Relaxed point defects in Ni2Pt3 (P-1)

Each is one defect in a periodic cell, named by the atoms that it adds and removes. Nearby atoms may have rearranged, and its site needn't be the most stable one. Unless it was free, the lattice is the bulk crystal's, which may come from another functional.

One interstitial F atom (FNi28Pt42, net moment 41.3 μB), relaxed in r2SCAN with the lattice free:
71
Lattice="-7.0814 1.9945 6.4345 -3.2186 9.2765 -0.0361 -7.6219 -6.5814 -6.3877" pbc="T T T"
Pt -8.056 -3.772 -5.299
Ni -9.704 -0.228 -4.809
Pt -7.445 -1.297 -4.277
Pt -11.256 3.056 -4.096
Ni -4.649 -2.788 -3.574
Ni -9.644 -2.743 -3.495
Ni -8.937 1.927 -3.525
F -6.423 -2.624 -2.895
Ni -11.225 0.761 -2.852
Ni -6.542 0.786 -2.893
Ni -11.947 -3.835 -2.83
Ni -10.625 5.038 -2.772
Pt -13.611 -0.454 -2.312
Pt -8.964 -0.458 -2.31
Pt -4.26 -0.466 -2.3
Pt -12.965 4.154 -2.341
Pt -8.206 4.15 -2.34
Ni -11.2 -1.637 -1.588
Ni -10.475 2.905 -1.595
Ni -15.176 2.995 -1.61
Ni -5.809 2.957 -1.639
Ni -5.091 7.601 -1.619
Ni -6.566 -1.499 -1.364
Pt -13.515 -2.774 -0.965
Pt -8.846 -2.823 -1.002
Pt -12.791 1.817 -1.032
Pt -8.126 1.806 -1.043
Pt -3.455 1.812 -1.041
Pt -7.384 6.453 -1.01
Pt -15.173 0.629 -0.421
Pt -1.173 0.589 -0.359
Pt -5.106 5.193 -0.378
Pt -14.442 5.272 -0.382
Pt -10.491 0.607 -0.322
Pt -5.812 0.665 -0.322
Pt -9.76 5.213 -0.324
Pt -12.779 -0.551 0.441
Pt -3.466 -0.575 0.399
Pt -8.107 -0.542 0.429
Pt -7.398 4.039 0.37
Pt -2.731 4.034 0.366
Pt -16.756 4.1 0.372
Pt -12.062 4.055 0.367
Pt -10.402 -1.805 1.033
Pt -14.442 2.953 0.993
Pt -4.395 7.421 1.008
Pt -9.765 2.831 1.078
Pt -5.087 2.85 1.081
Pt -9.021 7.47 1.078
Ni -7.39 1.707 1.648
Ni -2.755 1.67 1.623
Ni -15.987 6.306 1.613
Ni -11.325 6.316 1.624
Ni -6.69 6.298 1.624
Ni -12.099 1.706 1.672
Pt -13.583 5.146 2.34
Pt -4.267 5.098 2.347
Pt -9.597 0.515 2.395
Pt -4.997 0.483 2.368
Pt -8.936 5.106 2.351
Ni -11.351 3.879 2.901
Ni -6.676 3.875 2.898
Ni -10.601 8.524 2.879
Ni -5.988 8.479 2.863
Ni -12.852 7.374 3.548
Ni -8.253 7.382 3.53
Ni -8.946 2.766 3.557
Pt -6.715 1.527 4.104
Pt -10.641 6.14 4.091
Ni -8.225 4.937 4.796
Pt -9.862 8.432 5.355
